Relaxed point defects in MnNi (Pm-3m)

Each is one defect in a periodic cell, named by the atoms that it adds and removes. Nearby atoms may have rearranged, and its site needn't be the most stable one. Unless it was free, the lattice is the bulk crystal's, which may come from another functional.

One Mn vacancy (Mn31Ni32, net moment 146.9 μB), relaxed in r2SCAN:
63
Lattice="5.8426 -5.8426 -5.8426 5.8426 5.8426 -5.8426 5.8426 5.8426 5.8426" pbc="T T T"
Mn 8.776 0 -8.776
Ni 7.301 -1.459 -7.301
Ni 7.301 1.459 -7.301
Ni 10.227 1.458 -7.301
Mn 5.843 -2.954 -5.843
Mn 5.843 0 -5.843
Mn 8.764 0 -5.843
Mn 8.752 2.933 -5.843
Mn 11.685 2.921 -5.843
Mn 5.843 2.954 -5.843
Ni 4.387 -4.387 -4.387
Ni 4.384 -1.459 -4.384
Ni 7.301 -1.459 -4.384
Ni 4.384 1.459 -4.384
Ni 7.301 1.459 -4.384
Ni 10.227 1.458 -4.384
Ni 4.387 4.387 -4.387
Ni 7.298 4.387 -4.387
Ni 10.226 4.384 -4.384
Ni 13.144 4.384 -4.384
Mn 5.843 5.843 -2.954
Mn 2.921 -2.921 -2.921
Mn 5.843 -2.933 -2.933
Mn 2.909 0 -2.909
Mn 5.843 0 -2.921
Mn 8.776 0 -2.909
Mn 2.921 2.921 -2.921
Mn 5.843 2.933 -2.933
Mn 8.764 2.921 -2.921
Mn 11.685 2.909 -2.909
Mn 8.752 5.843 -2.933
Mn 11.685 5.843 -2.921
Ni 1.455 -1.455 -1.455
Ni 4.384 -1.458 -1.458
Ni 7.301 -1.458 -1.458
Ni 1.455 1.455 -1.455
Ni 4.384 1.458 -1.458
Ni 7.301 1.458 -1.458
Ni 10.23 1.455 -1.455
Ni 4.384 4.384 -1.459
Ni 7.301 4.384 -1.459
Ni 10.227 4.384 -1.458
Ni 7.301 7.301 -1.459
Ni 10.227 7.301 -1.458
Mn 2.889 0 0
Mn 5.843 0 0
Mn 8.796 0 0
Mn 2.909 2.909 0
Mn 5.843 2.921 0
Mn 8.776 2.909 0
Mn 5.843 5.843 0
Mn 8.764 5.843 0
Mn 8.776 8.776 0
Ni 1.455 1.455 1.455
Ni 4.384 1.458 1.458
Ni 7.301 1.458 1.458
Ni 4.384 4.384 1.459
Ni 7.301 4.384 1.459
Ni 7.301 7.301 1.459
Mn 2.921 2.921 2.921
Mn 5.843 2.933 2.933
Mn 5.843 5.843 2.954
Ni 4.387 4.387 4.387

One Ni vacancy (Mn32Ni31, net moment 149.9 μB), relaxed in r2SCAN:
63
Lattice="5.8426 -5.8426 -5.8426 5.8426 5.8426 -5.8426 5.8426 5.8426 5.8426" pbc="T T T"
Mn 8.765 -0.003 -8.761
Ni 7.303 -1.469 -7.295
Ni 7.303 1.461 -7.303
Ni 10.233 1.461 -7.312
Mn 5.892 -2.971 -5.793
Mn 8.767 -0.001 -5.846
Mn 8.767 2.922 -5.846
Mn 11.682 2.924 -5.843
Ni 4.39 -1.469 -4.382
Ni 7.303 -1.404 -4.382
Ni 4.382 1.461 -4.382
Ni 7.303 1.461 -4.382
Ni 10.224 1.461 -4.382
Ni 7.303 4.326 -4.382
Ni 4.39 4.39 -4.382
Ni 10.216 4.39 -4.382
Ni 13.146 4.382 -4.382
Mn 5.892 -2.971 -2.971
Mn 5.892 5.892 -2.971
Mn 8.714 5.892 -2.971
Mn 2.922 -2.918 -2.918
Mn 2.924 -0.003 -2.92
Mn 5.84 -0.001 -2.918
Mn 8.767 -0.001 -2.918
Mn 2.924 2.924 -2.92
Mn 5.84 2.922 -2.918
Mn 8.767 2.922 -2.918
Mn 11.682 2.924 -2.92
Mn 11.684 5.84 -2.918
Ni 1.461 -1.452 -1.452
Ni 4.382 -1.461 -1.461
Ni 7.303 -1.469 -1.469
Ni 4.374 1.461 -1.452
Ni 7.303 1.461 -1.461
Ni 10.233 1.461 -1.452
Ni 4.382 4.382 -1.461
Ni 7.303 4.39 -1.469
Ni 10.224 4.382 -1.461
Ni 10.216 7.303 -1.469
Ni 7.303 7.303 -1.404
Mn 0.05 0.05 0.05
Mn 2.872 0.05 0.05
Mn 5.842 -0.003 -0.003
Mn 8.765 -0.003 -0.003
Mn 2.872 2.872 0.05
Mn 5.842 2.924 -0.003
Mn 8.765 2.924 -0.003
Mn 5.84 5.84 -0.001
Mn 8.767 5.84 -0.001
Mn 11.682 5.842 -0.003
Mn 8.767 8.767 -0.001
Mn 11.682 8.765 -0.003
Ni 4.438 1.461 1.461
Ni 7.303 1.461 1.461
Ni 10.168 1.461 1.461
Ni 4.374 4.374 1.461
Ni 7.303 4.382 1.461
Ni 7.303 7.303 1.461
Mn 2.872 2.872 2.872
Mn 5.842 2.924 2.924
Mn 5.84 5.84 2.922
Ni 7.303 7.303 4.326
Ni 4.382 4.382 4.382
